Relaxed structures from a DFT study of an O vacancy near the interface of amorphous HfO2 on amorphous In3GaZn2O8

They can include metastable forms and reference structures, such as a clean host or a free molecule. Learned potentials proposed many of the starting structures, and made any amorphous part.

A reaction's end (Ga10HHf40In30O159Zn20, charge +1), relaxed in r2SCAN:
260
Lattice="11 0 0 0 11 0 0 0 26.6804" pbc="T T T"
O 4.302 5.731 0.321
O 5.172 10.931 0.463
O 3.379 8.265 0.696
Ga 0.811 4.084 0.765
O 10.324 5.249 0.876
In 9.624 1.831 0.968
Zn 5.081 1.823 1.08
O 0.31 7.685 1.191
O 6.97 5.261 1.456
Zn 6.829 7.344 1.48
O 7.497 9.665 1.483
O 8.768 7.31 1.649
O 0.692 10.135 1.824
In 1.875 0.902 1.895
O 0.578 2.579 1.9
In 4.745 9.482 1.945
O 1.855 5.072 1.999
In 9.602 9.308 1.976
In 3.613 6.497 2.092
Zn 7.231 0.358 2.401
O 3.567 2.142 2.39
Zn 5.864 4.062 2.444
In 8.82 5.204 2.43
O 9.253 0.387 2.509
O 6.426 2.231 2.51
Ga 0.74 6.478 2.548
O 9.133 3.147 2.793
O 5.322 7.606 2.771
O 3.1 10.443 2.931
Zn 3.01 3.757 3.296
O 4.559 5.004 3.446
O 2.136 7.359 3.352
O 5.734 10.658 3.527
O 10.45 5.918 3.698
In 1.522 9.283 3.684
Zn 4.222 0.864 3.836
Zn 7.717 2.43 4.001
In 10.985 3.317 4.011
O 10.26 9.066 3.983
O 0.671 1.243 4.287
O 7.845 5.592 4.285
In 9.913 0.13 4.572
In 5.721 6.552 4.678
O 1.833 3.956 4.769
In 9.196 7.34 4.753
O 7.246 8.077 4.843
O 7.95 0.659 4.941
In 6.59 9.914 5.332
O 3.483 1.343 5.494
O 9.761 3.63 5.646
O 7.018 3.069 5.707
O 3.811 6.894 5.689
O 1.824 9.319 5.75
Ga 8.047 4.621 5.901
In 1.526 1.118 6.25
In 2.588 5.243 6.232
O 4.709 9.697 6.329
O 6.28 5.496 6.387
O 10.629 0.024 6.547
Ga 3.317 8.46 6.518
O 9.871 7.933 6.601
Ga 4.237 0.402 6.908
Zn 5.464 3.568 6.904
In 7.598 1.398 6.993
Zn 0.31 9.156 6.993
O 7.429 10.323 7.207
O 5.541 1.555 7.434
O 3.791 4.217 7.524
O 8.806 5.302 7.463
O 0.981 5.523 7.463
In 10.561 3.959 7.675
O 2.714 0.284 7.904
O 0.838 2.242 7.926
Ga 9.126 7.034 7.982
O 9.058 2.316 8.089
Zn 6.322 6.062 8.192
O 2.805 8.086 8.252
In 10.298 0.57 8.581
O 6.312 4.074 8.815
O 7.514 7.54 8.77
O 0.483 9.754 8.869
Zn 1.456 6.708 8.968
In 7.01 9.662 9.109
O 10.413 7.008 9.303
Zn 5.395 1.29 9.444
Zn 2.119 1.931 9.36
In 2.621 9.782 9.529
In 4.294 4.453 9.58
O 4.952 10.356 9.605
O 7.27 1.181 9.696
O 9.039 10.017 9.737
In 7.999 3.352 9.76
O 10.031 4.231 9.804
O 5.251 6.427 9.841
O 3.972 2.431 9.892
O 2.627 5.643 10.236
Ga 10.505 8.791 10.264
O 10.417 1.193 10.531
O 2.305 0.446 10.743
O 1.346 8.023 10.709
Ga 9.791 5.899 10.791
In 6.997 7.059 11.016
In 3.736 7.196 11.115
O 1.644 2.954 11.196
O 7.995 5.253 11.172
O 6.645 9.093 11.188
In 8.511 0.553 11.253
O 9.159 7.654 11.34
In 10.594 3.026 11.59
O 3.535 9.154 11.632
Ga 5.142 10.121 11.578
Zn 0.757 0.383 11.848
O 8.479 2.681 11.773
In 3.555 1.915 11.934
O 4.056 4.077 12.082
In 2.024 4.785 12.11
O 10.802 9.691 12.077
O 5.435 0.889 12.231
O 10.863 5.234 12.184
O 5.385 6.771 12.548
In 1.354 8.362 12.789
Zn 8.054 4.21 12.904
In 9.133 8.796 13.104
O 8.08 10.705 13.061
O 10.821 1.51 13.159
O 2.583 6.594 13.191
Ga 4.982 5.106 13.257
O 2.615 0.999 13.579
O 5.218 9.861 13.688
O 6.401 4.108 13.798
O 10.719 7.514 13.876
O 1.234 3.934 13.965
Zn 5.872 8.05 13.989
O 7.724 7.702 14.072
Hf 6.371 0.43 14.217
Zn 3.391 10.373 14.334
O 9.202 4.604 14.414
Hf 10.982 5.6 14.369
Zn 9.78 0.721 14.672
Hf 1.186 2.037 14.688
O 2.246 8.782 14.684
O 4.32 5.304 14.998
O 5.215 1.945 15.096
Hf 3.151 7.001 15.342
O 8.086 0.456 15.412
O 0.487 10.957 15.39
Zn 8.294 6.723 15.565
O 10.434 2.435 15.669
O 4.911 7.984 15.686
Hf 5.825 3.917 15.766
O 1.498 5.93 15.823
O 2.474 2.384 16.225
O 5.863 10.773 16.18
O 10.008 5.971 16.255
O 3.13 10.73 16.293
O 7.493 2.83 16.389
Hf 9.266 3.877 16.422
O 6.948 5.477 16.386
Hf 1.379 9.753 16.664
Hf 4.353 1.216 16.839
O 7.663 7.968 17.052
Hf 5.836 8.959 17.198
Hf 7.812 0.946 17.327
O 4.66 3.437 17.347
O 2.524 7.847 17.29
O 10.812 8.315 17.365
O 0.159 4.132 17.588
Hf 0.647 6.441 17.625
O 9.507 10.711 17.682
Hf 2.048 3.333 17.899
O 8.636 4.675 18.22
O 5.962 1.294 18.302
O 9.264 2.107 18.253
Hf 7.087 6.049 18.347
Hf 9.062 8.834 18.337
O 5.322 7.419 18.437
O 4.508 9.935 18.541
O 7.25 10.051 18.531
O 1.322 10.673 18.491
O 3.385 1.898 18.674
O 2.215 5.215 18.686
O 0.92 2.15 19.114
Hf 10.516 0.595 19.238
Hf 3.613 8.187 19.335
Hf 5.267 3.014 19.41
Hf 10.062 3.715 19.41
O 6.004 4.843 19.361
O 10.696 5.916 19.482
O 8.349 7.221 19.501
O 1.503 7.76 19.724
O 10.046 9.491 20.014
Hf 5.944 10.726 20.048
Hf 2.536 0.678 20.081
O 6.873 2.447 20.467
Hf 1.56 5.809 20.57
O 3.634 6.637 20.649
O 4.558 1.065 20.721
O 9.86 1.988 20.711
O 8.771 4.549 20.762
O 2.744 9.709 20.777
O 5.126 9.091 20.945
O 0.669 0.208 21.016
O 0.532 4.035 20.986
O 4.33 3.719 21.104
Hf 9.307 6.402 21.143
Hf 0.739 9.085 21.169
O 7.372 10.692 21.414
O 2.347 1.985 21.663
O 0.143 6.982 21.855
Hf 0.385 2.252 22.032
Hf 7.513 3.494 21.955
O 8.029 7.664 22.11
Hf 4.463 5.521 22.153
O 6.464 5.232 22.362
O 2.291 5.575 22.471
Hf 4.191 2.2 22.615
Hf 3.94 9.153 22.609
Hf 8.235 9.564 22.696
O 10.282 9.35 22.806
O 1.97 8.548 22.906
O 4.145 0.082 23.112
O 8.893 5.467 23.132
O 6.236 2.384 23.227
O 8.938 2.693 23.261
O 4.889 7.376 23.259
O 4.108 4.115 23.575
O 0.768 0.785 23.672
Hf 1.387 6.762 23.717
O 0.474 3.347 23.785
Hf 7.229 6.638 23.798
O 8.758 0.035 24.148
O 7.312 8.725 24.327
O 3.274 1.973 24.521
Hf 9.751 4.233 24.524
Hf 10.666 10.426 24.49
Hf 7.584 1.736 24.655
O 3.889 9.244 24.838
O 6.153 0.255 24.885
O 5.748 5.79 25.021
O 10.926 6.051 24.954
O 2.827 6.321 24.98
Hf 4.132 0.192 25.237
Hf 1.259 1.989 25.302
O 8.091 3.524 25.501
O 8.311 6.301 25.54
Hf 3.924 4.297 25.557
Hf 4.468 7.386 25.611
O 10.827 0.581 26.142
Hf 7.143 9.948 26.141
O 10.639 3.11 26.171
O 9.358 9.239 26.2
O 2.17 3.627 26.267
Zn 6.791 4.694 26.309
O 5.321 3.119 26.359
O 2.467 0.579 26.495
Hf 9.91 6.941 26.523
H 9.816 10.061 26.51
O 7.98 0.941 26.592
O 6.017 8.275 26.622
In 1.543 9.107 26.647

A reaction's end (Ga10HHf40In30O159Zn20, charge +1), relaxed in r2SCAN:
260
Lattice="11 0 0 0 11 0 0 0 26.6804" pbc="T T T"
In 1.74 9.315 0.24
O 4.341 5.751 0.326
O 5.081 0.015 0.533
O 3.486 8.296 0.704
Ga 0.86 4.121 0.758
O 0.445 7.75 0.948
In 9.611 1.913 0.962
O 10.451 5.367 0.959
Zn 5.046 1.897 1.087
O 7.495 9.65 1.419
O 7.001 5.338 1.462
Zn 6.879 7.442 1.474
O 8.838 7.361 1.625
In 9.641 9.443 1.78
O 0.583 2.651 1.924
O 0.705 10.206 1.878
In 1.862 0.989 2.012
O 1.929 5.102 1.984
In 4.795 9.546 1.988
In 3.647 6.531 2.102
Zn 7.218 0.426 2.204
O 3.57 2.197 2.422
In 8.859 5.255 2.423
Ga 0.716 6.514 2.368
O 9.234 0.447 2.473
O 6.433 2.3 2.484
Zn 5.919 4.137 2.474
O 9.133 3.196 2.792
O 5.357 7.654 2.764
O 3.101 10.461 2.961
O 2.094 7.416 3.229
Zn 3.025 3.833 3.304
O 4.593 5.057 3.462
O 5.793 10.741 3.502
O 10.499 6.007 3.651
In 1.515 9.296 3.735
Zn 4.258 0.903 3.838
O 10.255 9.12 3.874
Zn 7.714 2.426 3.982
In 10.999 3.375 4.003
O 0.698 1.262 4.246
O 7.876 5.643 4.276
In 9.921 0.151 4.521
In 5.75 6.604 4.682
In 9.226 7.413 4.683
O 1.85 3.97 4.787
O 7.265 8.127 4.829
O 7.985 0.703 4.957
In 6.624 9.969 5.309
O 3.49 1.365 5.487
O 9.789 3.678 5.64
O 7.036 3.107 5.692
O 3.805 6.932 5.652
O 1.831 9.322 5.778
Ga 8.07 4.66 5.882
In 1.534 1.15 6.236
In 2.598 5.278 6.235
O 4.725 9.726 6.299
O 6.295 5.532 6.378
O 10.646 0.054 6.514
Ga 3.342 8.483 6.528
O 9.874 7.959 6.565
Ga 4.248 0.424 6.901
Zn 5.482 3.6 6.887
In 7.609 1.434 6.988
Zn 0.3 9.181 6.994
O 7.434 10.357 7.203
O 5.548 1.584 7.421
O 3.81 4.251 7.515
O 8.809 5.319 7.464
O 0.995 5.551 7.471
In 10.573 3.987 7.674
O 2.723 0.301 7.895
O 0.849 2.264 7.918
Ga 9.131 7.06 7.951
O 9.074 2.339 8.082
Zn 6.339 6.074 8.191
O 2.838 8.098 8.261
In 10.306 0.59 8.565
O 6.322 4.089 8.805
O 7.522 7.562 8.756
O 0.488 9.774 8.863
Zn 1.462 6.731 8.978
In 7.015 9.677 9.098
O 10.407 7.032 9.288
Zn 5.403 1.31 9.433
Zn 2.124 1.944 9.357
In 2.63 9.798 9.523
In 4.302 4.465 9.573
O 4.961 10.376 9.596
O 7.277 1.206 9.689
O 9.043 10.034 9.728
In 8.009 3.369 9.753
O 10.042 4.247 9.801
O 5.261 6.436 9.839
O 3.976 2.444 9.891
O 2.635 5.651 10.238
Ga 10.502 8.805 10.257
O 10.421 1.205 10.52
O 2.308 0.456 10.739
O 1.34 8.03 10.702
Ga 9.794 5.913 10.78
In 7.001 7.07 11.012
In 3.745 7.2 11.115
In 8.514 0.566 11.247
O 1.644 2.959 11.194
O 7.997 5.263 11.165
O 6.647 9.104 11.181
O 9.157 7.664 11.336
In 10.596 3.034 11.592
O 3.539 9.161 11.614
Ga 5.143 10.13 11.569
Zn 0.755 0.386 11.841
O 8.485 2.693 11.764
In 3.554 1.918 11.937
O 4.051 4.077 12.089
In 2.024 4.788 12.11
O 10.8 9.694 12.074
O 5.432 0.889 12.235
O 10.864 5.246 12.178
O 5.389 6.768 12.55
In 1.344 8.356 12.787
Zn 8.04 4.214 12.895
In 9.127 8.802 13.104
O 8.079 10.717 13.056
O 10.807 1.501 13.155
O 2.582 6.594 13.19
Ga 4.978 5.105 13.263
O 2.602 0.995 13.578
O 5.205 9.856 13.691
O 6.391 4.092 13.797
O 10.709 7.512 13.876
O 1.212 3.923 13.958
Zn 5.863 8.048 13.994
O 7.718 7.714 14.081
Hf 6.362 0.415 14.225
Zn 3.373 10.368 14.34
O 9.189 4.598 14.406
Hf 10.966 5.594 14.363
Zn 9.762 0.704 14.668
Hf 1.164 2.026 14.686
O 2.235 8.774 14.683
O 4.312 5.293 15.005
O 5.196 1.924 15.095
Hf 3.135 6.992 15.345
O 8.078 0.407 15.426
O 0.469 10.942 15.397
Zn 8.281 6.723 15.569
O 10.406 2.417 15.665
O 4.896 7.973 15.688
Hf 5.81 3.891 15.763
O 1.481 5.912 15.815
O 2.451 2.369 16.228
O 5.845 10.758 16.191
O 9.994 5.96 16.252
O 3.105 10.715 16.305
O 7.478 2.796 16.384
Hf 9.241 3.866 16.411
O 6.948 5.446 16.378
Hf 1.356 9.739 16.678
Hf 4.335 1.199 16.845
O 7.642 7.946 17.064
Hf 5.813 8.938 17.211
Hf 7.792 0.911 17.336
O 4.653 3.401 17.349
O 2.489 7.826 17.287
O 10.788 8.293 17.389
O 0.131 4.102 17.584
Hf 0.631 6.423 17.617
O 9.489 10.676 17.712
Hf 2.011 3.302 17.905
O 8.62 4.643 18.214
O 5.937 1.265 18.314
O 9.231 2.066 18.285
Hf 7.066 6.013 18.344
O 5.297 7.387 18.44
Hf 9.038 8.799 18.363
O 4.486 9.909 18.549
O 7.226 10.024 18.542
O 1.288 10.652 18.511
O 3.351 1.876 18.684
O 2.194 5.183 18.687
O 0.877 2.126 19.131
Hf 10.48 0.563 19.27
Hf 5.237 2.982 19.419
Hf 10.043 3.676 19.414
O 5.988 4.801 19.363
Hf 3.606 8.165 19.369
O 10.683 5.888 19.477
O 8.332 7.17 19.489
O 1.5 7.742 19.76
Hf 2.498 0.656 20.096
O 9.994 9.442 20.078
Hf 5.923 10.714 20.058
O 6.826 2.381 20.49
Hf 1.542 5.778 20.568
O 4.512 1.032 20.734
O 9.817 1.96 20.75
O 8.726 4.501 20.742
O 3.629 6.594 20.663
O 2.72 9.699 20.809
O 5.1 9.057 20.934
O 0.634 0.18 21.038
O 0.488 4.011 21.002
O 4.3 3.678 21.12
Hf 9.307 6.347 21.122
Hf 0.719 9.064 21.231
O 7.366 10.658 21.404
O 2.302 1.943 21.704
O 0.126 6.955 21.867
Hf 7.502 3.436 21.957
Hf 0.337 2.211 22.077
O 8.032 7.622 22.061
Hf 4.439 5.466 22.163
O 6.443 5.178 22.355
O 2.275 5.502 22.464
Hf 4.154 2.144 22.636
Hf 3.933 9.126 22.614
Hf 8.279 9.511 22.639
O 1.986 8.472 22.899
O 10.304 9.375 22.909
O 4.184 0.039 23.128
O 8.883 5.427 23.091
O 6.19 2.36 23.25
O 8.875 2.666 23.329
O 4.894 7.359 23.266
O 4.067 4.06 23.598
O 0.595 0.778 23.735
Hf 1.393 6.7 23.701
O 0.438 3.355 23.808
Hf 7.224 6.591 23.758
O 7.351 8.654 24.248
O 8.607 10.982 24.231
O 3.227 1.872 24.55
Hf 9.7 4.256 24.558
Hf 7.49 1.756 24.719
Hf 10.47 10.425 24.705
O 6.141 0.186 24.941
O 10.91 6.089 24.939
O 3.805 9.213 24.861
O 5.746 5.757 24.995
O 2.838 6.304 24.986
Hf 4.136 0.144 25.276
Hf 1.213 1.985 25.285
H 0.955 9.057 25.269
O 8.334 6.158 25.494
O 8.093 3.494 25.59
Hf 3.937 4.311 25.57
Hf 4.499 7.382 25.598
Hf 7.31 9.883 26.038
O 9.422 9.098 26.134
O 10.861 0.665 26.229
O 10.643 3.194 26.2
O 5.353 3.101 26.299
O 2.21 3.579 26.284
Zn 6.8 4.728 26.331
O 2.42 0.413 26.542
Hf 9.854 7.026 26.469
O 6.1 8.266 26.513
O 7.959 0.942 26.646

A reaction's end (Ga10HHf40In30O159Zn20, charge +1), relaxed in r2SCAN:
260
Lattice="11 0 0 0 11 0 0 0 26.6804" pbc="T T T"
O 7.881 0.898 0.037
O 4.36 5.609 0.381
O 5.085 10.925 0.508
O 3.447 8.224 0.708
Ga 0.895 4.128 0.765
O 10.336 5.246 0.817
Zn 5.074 1.842 1.038
In 9.56 1.963 0.951
O 0.411 7.623 1.07
O 6.975 5.376 1.534
O 7.5 9.616 1.453
O 8.847 7.347 1.645
Zn 6.903 7.527 1.58
In 9.672 9.463 1.764
O 0.75 10.12 1.798
In 1.848 0.938 1.898
O 0.598 2.651 1.926
O 1.908 5.106 2.007
In 4.7 9.531 2.011
In 3.658 6.487 2.126
Zn 7.22 0.39 2.234
O 3.578 2.184 2.348
O 6.419 2.296 2.448
In 8.869 5.242 2.411
O 9.244 0.456 2.465
Zn 5.901 4.129 2.487
Ga 0.774 6.516 2.511
O 9.125 3.186 2.798
O 5.324 7.66 2.796
O 3.079 10.499 2.98
Zn 3.027 3.771 3.304
O 2.159 7.404 3.332
O 4.579 5.03 3.503
O 5.761 10.74 3.493
O 10.495 5.953 3.67
In 1.504 9.307 3.694
Zn 4.234 0.932 3.819
O 10.25 9.113 3.867
Zn 7.695 2.419 3.961
In 10.998 3.343 3.999
O 0.675 1.249 4.262
O 7.891 5.647 4.283
In 9.905 0.142 4.52
In 5.741 6.597 4.7
In 9.211 7.411 4.67
O 1.849 3.972 4.772
O 7.25 8.127 4.826
O 7.962 0.692 4.937
In 6.596 9.967 5.3
O 3.481 1.388 5.481
O 9.792 3.663 5.645
O 7.035 3.104 5.675
O 3.819 6.929 5.698
O 1.815 9.34 5.759
Ga 8.083 4.65 5.875
In 1.52 1.128 6.232
In 2.598 5.27 6.225
O 4.706 9.737 6.297
O 6.302 5.518 6.382
O 10.614 0.048 6.522
Ga 3.319 8.495 6.521
O 9.87 7.949 6.554
Ga 4.242 0.442 6.887
Zn 5.483 3.604 6.881
In 7.609 1.432 6.969
Zn 0.288 9.183 6.983
O 7.419 10.358 7.195
O 5.549 1.591 7.418
O 3.805 4.241 7.511
O 8.807 5.312 7.467
O 0.998 5.543 7.469
In 10.572 3.982 7.672
O 2.723 0.311 7.892
O 0.837 2.253 7.921
Ga 9.127 7.056 7.943
O 9.059 2.339 8.086
Zn 6.341 6.075 8.188
O 2.82 8.112 8.261
In 10.297 0.593 8.57
O 6.314 4.092 8.812
O 7.521 7.567 8.754
O 0.481 9.776 8.861
Zn 1.454 6.735 8.967
In 7.01 9.687 9.094
O 10.402 7.035 9.283
Zn 5.394 1.319 9.426
Zn 2.119 1.951 9.354
In 2.621 9.814 9.518
In 4.294 4.47 9.564
O 4.952 10.385 9.599
O 7.265 1.207 9.702
O 9.036 10.04 9.733
In 8.002 3.371 9.753
O 10.038 4.25 9.803
O 5.255 6.444 9.829
O 3.967 2.451 9.896
O 2.629 5.657 10.238
Ga 10.498 8.809 10.255
O 10.412 1.21 10.528
O 2.297 0.466 10.746
O 1.325 8.028 10.711
Ga 9.792 5.92 10.777
In 6.997 7.08 11.003
In 3.737 7.216 11.091
O 1.637 2.97 11.2
O 7.995 5.275 11.165
O 6.642 9.114 11.181
In 8.505 0.573 11.252
O 9.157 7.673 11.333
In 10.589 3.044 11.588
O 3.526 9.169 11.61
Ga 5.133 10.139 11.566
Zn 0.743 0.399 11.849
O 8.479 2.704 11.772
In 3.543 1.929 11.941
O 4.039 4.085 12.101
In 2.016 4.801 12.113
O 10.793 9.706 12.082
O 5.421 0.9 12.241
O 10.854 5.257 12.186
O 5.371 6.78 12.538
In 1.336 8.364 12.789
Zn 8.052 4.235 12.897
In 9.12 8.809 13.1
O 8.076 10.73 13.07
O 10.799 1.524 13.168
O 2.562 6.601 13.213
Ga 4.974 5.119 13.259
O 2.597 1.021 13.598
O 5.191 9.863 13.675
O 6.398 4.119 13.792
O 10.699 7.525 13.888
O 1.203 3.939 13.968
Zn 5.852 8.057 13.979
O 7.706 7.715 14.065
Hf 6.351 0.422 14.219
Zn 3.365 10.378 14.338
O 9.179 4.632 14.428
Hf 10.963 5.608 14.372
Zn 9.738 0.742 14.669
Hf 1.152 2.046 14.701
O 2.22 8.792 14.692
O 4.32 5.308 15.008
O 5.204 1.952 15.09
Hf 3.128 7 15.34
O 8.063 0.429 15.444
O 0.448 10.977 15.405
Zn 8.284 6.742 15.562
O 10.389 2.455 15.694
O 4.886 7.984 15.676
Hf 5.822 3.909 15.753
O 1.477 5.922 15.833
O 2.436 2.418 16.247
O 5.803 10.757 16.156
O 9.992 5.981 16.28
O 3.082 10.749 16.303
O 7.488 2.821 16.414
Hf 9.236 3.913 16.447
O 6.972 5.45 16.391
Hf 1.338 9.77 16.674
Hf 4.322 1.227 16.825
O 7.644 7.977 17.038
Hf 5.81 8.957 17.189
O 2.491 7.843 17.295
Hf 7.8 0.944 17.352
O 4.686 3.425 17.351
O 10.791 8.319 17.372
O 0.096 4.114 17.637
Hf 0.642 6.457 17.63
O 9.508 10.708 17.728
Hf 1.966 3.312 17.937
O 5.917 1.264 18.274
O 8.595 4.652 18.281
Hf 7.027 6.032 18.349
Hf 9.039 8.829 18.337
O 9.207 2.068 18.38
O 5.296 7.389 18.413
O 4.488 9.911 18.539
O 7.232 10.051 18.511
O 1.275 10.672 18.514
O 3.338 1.898 18.681
O 2.189 5.199 18.687
O 0.838 2.124 19.166
Hf 10.463 0.571 19.321
Hf 3.595 8.177 19.341
Hf 5.242 2.98 19.387
O 5.993 4.819 19.43
Hf 10.02 3.7 19.474
O 10.672 5.93 19.483
O 8.287 7.215 19.463
O 1.5 7.754 19.748
Hf 5.949 10.728 20.048
Hf 2.505 0.638 20.079
O 10.017 9.412 20.071
O 6.844 2.319 20.416
Hf 1.559 5.808 20.58
O 3.654 6.609 20.64
O 4.52 1.018 20.709
O 2.737 9.689 20.798
O 9.788 2.013 20.881
O 8.764 4.556 20.879
O 5.143 9.075 20.923
O 0.542 4.033 20.974
Hf 9.317 6.441 21.049
O 0.64 0.181 21.052
O 4.328 3.651 21.095
Hf 0.733 9.072 21.26
O 7.419 10.682 21.368
O 2.329 1.945 21.666
Hf 7.497 3.331 21.929
O 0.146 6.985 21.876
Hf 0.405 2.248 22.097
Hf 4.509 5.437 22.094
O 8.045 7.681 22.076
O 6.552 5.124 22.407
O 2.343 5.531 22.451
Hf 4.172 2.118 22.613
Hf 3.996 9.086 22.606
Hf 8.281 9.587 22.689
O 2.046 8.461 22.897
O 10.305 9.408 22.937
O 4.146 0.004 23.108
O 9.107 5.662 23.141
O 6.172 2.303 23.195
O 5.037 7.287 23.183
O 8.674 2.887 23.57
O 4.124 4.074 23.554
H 9.708 6.289 23.588
Hf 1.479 6.708 23.737
Hf 7.119 6.681 23.744
O 0.602 0.799 23.762
O 0.383 3.383 23.789
O 7.291 8.704 24.246
O 8.584 0.033 24.296
O 3.259 1.896 24.487
Hf 9.724 4.206 24.762
O 3.951 9.142 24.826
Hf 10.454 10.455 24.765
O 6.1 0.206 24.941
Hf 7.279 1.9 24.938
O 10.919 6.127 24.913
O 5.754 5.72 25.048
O 2.92 6.244 24.977
Hf 4.109 0.11 25.259
Hf 1.279 1.958 25.315
O 8.343 6.144 25.448
Hf 4.034 4.234 25.532
Hf 4.5 7.346 25.727
O 8.218 3.449 25.996
O 5.498 2.877 26.071
Hf 7.269 9.901 26.067
O 10.755 3.145 26.186
O 9.368 9.094 26.153
O 10.844 0.69 26.275
O 2.263 3.617 26.263
Zn 6.937 4.891 26.378
O 2.474 0.594 26.511
Hf 9.874 7.035 26.512
O 6.149 8.194 26.528
In 1.581 9.104 26.614
